Relaxed point defects in TaCu2AgS2Te2 (P2)

Each is one defect in a periodic cell, named by the atoms that it adds and removes. Nearby atoms may have rearranged, and its site needn't be the most stable one. Unless it was free, the lattice is the bulk crystal's, which may come from another functional.

One interstitial H atom (Ag6Cu12HS12Ta6Te12, charge +1), loosely relaxed in r2SCAN:
49
Lattice="6.0705 -5.7268 -6.25 6.0705 5.7268 -6.25 5.1498 0 12.3348" pbc="T T T"
Ag 11.99 -0.006 -9.427
Te 10.279 -1.562 -7.864
S 7.448 -4.396 -7.505
S 7.436 1.323 -7.514
Ta 11.82 -0.028 -6.338
Cu 8.939 0.059 -6.296
S 10.442 1.365 -5.112
Te 7.61 -1.561 -4.725
Te 7.612 4.149 -4.73
Ag 11.744 0.15 -3.277
Ag 5.907 0.012 -3.175
Te 10.112 -1.666 -1.811
Te 9.953 4.163 -1.668
Te 4.207 -1.553 -1.622
S 12.922 1.335 -1.351
S 7.143 -4.387 -1.325
S 7.119 1.354 -1.301
H 8.584 -1.284 -1.009
Cu 14.431 0.053 -0.153
Cu 8.637 -5.647 -0.094
Cu 5.761 -2.955 -0.099
Cu 11.535 -2.972 -0.095
Ta 11.574 -0.059 -0.135
Ta 5.73 -0.034 -0.074
Cu 8.593 0.059 -0.061
Cu 5.74 2.779 -0.051
Cu 11.506 2.754 -0.148
Cu 2.868 0.054 -0.039
S 10.147 -4.384 1.123
S 10.148 1.275 1.063
S 4.363 1.342 1.166
Te 13.094 -1.565 1.413
Te 7.272 -1.572 1.499
Te 7.296 4.18 1.48
Ag 5.57 0.032 3.037
Ag 11.373 -0.036 2.975
Te 9.664 -1.58 4.532
Te 9.674 4.152 4.52
S 6.826 1.325 4.902
Cu 11.22 -2.97 6.069
Ta 5.441 -0.053 6.135
Cu 8.326 0.044 6.108
Ta 11.207 -0.044 6.069
Cu 11.214 2.755 6.063
Ta 11.219 5.68 6.067
S 9.844 -4.394 7.309
S 9.828 1.332 7.302
Te 6.984 -1.59 7.663
Ag 5.31 0.002 9.226

One interstitial H atom (Ag6Cu12HS12Ta6Te12, charge -1), relaxed in r2SCAN:
49
Lattice="6.0705 -5.7268 -6.25 6.0705 5.7268 -6.25 5.1498 0 12.3348" pbc="T T T"
Ag 11.977 0.015 -9.407
Te 10.252 -1.681 -7.869
H 10.756 1.048 -7.58
S 7.451 -4.382 -7.481
S 7.446 1.342 -7.488
Ta 11.743 0.081 -6.427
Cu 8.946 0.066 -6.278
Cu 6.069 -2.952 -6.249
Ta 6.07 -0.029 -6.248
Ta 6.069 5.697 -6.241
S 10.436 1.383 -4.993
Te 7.616 -1.553 -4.71
Te 7.62 4.177 -4.705
Ag 11.703 -0.016 -3.286
Ag 5.938 0.035 -3.145
Te 9.993 -1.557 -1.665
Te 4.222 -1.515 -1.585
Te 9.976 4.178 -1.634
S 12.908 1.336 -1.37
S 7.261 -4.335 -1.288
S 7.156 1.36 -1.279
Cu 14.412 0.078 -0.154
Cu 11.522 -2.958 -0.102
Cu 5.785 -2.906 -0.06
Ta 11.532 -0.035 -0.128
Cu 8.657 0.07 -0.094
Cu 11.54 2.769 -0.126
Cu 8.599 -5.662 -0.036
Ta 5.771 0.001 -0.038
Cu 2.888 0.094 -0.002
Cu 5.76 2.836 -0.046
S 10.153 -4.389 1.145
S 10.162 1.344 1.116
S 4.399 1.361 1.215
Te 13.082 -1.551 1.421
Te 7.33 -1.541 1.488
Te 7.345 4.118 1.5
Ag 5.611 -0.001 3.047
Ag 11.379 0.02 2.98
Te 9.676 -1.552 4.539
Te 9.679 4.176 4.536
S 6.831 1.337 4.91
Cu 8.339 0.069 6.113
Cu 11.224 2.777 6.079
Ta 5.45 -0.035 6.153
S 9.833 -4.376 7.314
S 9.842 1.349 7.32
Te 7.013 -1.565 7.681
Ag 5.32 0.018 9.241

One interstitial H atom (Ag6Cu12HS12Ta6Te12, atomic moments summing to 0.7 μB), loosely relaxed in r2SCAN:
49
Lattice="6.0705 -5.7268 -6.25 6.0705 5.7268 -6.25 5.1498 0 12.3348" pbc="T T T"
Ag 11.967 -0.038 -9.413
Te 10.35 -1.774 -7.888
S 7.472 -4.372 -7.493
S 7.401 1.412 -7.546
H 10.303 0.775 -7.39
Ta 11.74 0.011 -6.361
Cu 9.012 0.197 -6.438
Cu 6.123 -2.918 -6.255
S 10.485 1.385 -4.935
Te 7.702 -1.478 -4.78
Te 7.636 4.177 -4.726
Ag 5.961 0.012 -3.167
Ag 11.737 0.013 -3.206
Te 10.006 -1.552 -1.663
Te 9.974 4.187 -1.651
Te 4.245 -1.552 -1.603
S 7.125 -4.372 -1.301
S 7.172 1.334 -1.28
S 12.917 1.367 -1.339
Cu 8.602 -5.645 -0.081
Cu 11.544 -2.939 -0.11
Ta 11.539 -0.018 -0.113
Cu 8.669 0.055 -0.088
Cu 14.424 0.103 -0.126
Cu 11.524 2.794 -0.109
Cu 5.759 -2.949 -0.008
Ta 0.013 -0.005 0.002
Ta 5.784 -0.036 -0.047
Cu 2.902 0.075 -0.036
Cu 5.82 2.747 -0.004
S 10.139 -4.363 1.114
S 10.152 1.354 1.12
S 4.406 1.326 1.205
Te 13.093 -1.538 1.431
Te 7.341 -1.563 1.491
Te 7.321 4.178 1.48
Ag 11.364 0.015 2.967
Ag 5.639 -0.004 3.051
Te 9.668 4.213 4.54
Te 9.685 -1.546 4.551
S 6.844 1.35 4.904
Ta 5.45 -0.015 6.141
Ta 11.231 0.01 6.061
Cu 8.346 0.077 6.116
Cu 11.2 2.817 6.086
S 9.872 -4.347 7.328
S 9.853 1.359 7.321
Te 7.004 -1.539 7.683
Ag 5.304 0.041 9.232
